Relaxed structures from a DFT study of the gas-phase reaction MoO2Br2 + cyclo[NHSiH2NHSiH2] → MoO2(cyclo[NSiH2NHSiH2])Br + HBr; second reactant: a molecular model of a silazane ring of two Si, surface modeled: silicon nitride

They can include metastable forms and fragments. Learned potentials proposed many of the starting structures.

A free molecule (1 Br, 5 H, 1 Mo, 2 N, 2 O and 2 Si atoms, singlet), relaxed in ωB97X-D3(BJ):
13
pbc="F F F"
Mo 0.735 0.427 1.978
Br -0.818 1.69 3.323
N -0.013 0.112 0.273
Si 0.227 0.86 -1.307
H -0.468 2.161 -1.455
H 1.661 1.029 -1.642
N -0.575 -0.508 -1.992
H -0.845 -0.746 -2.928
Si -0.812 -1.279 -0.464
H -2.22 -1.445 -0.031
H -0.075 -2.543 -0.233
O 2.153 1.287 1.779
O 1.05 -1.046 2.699
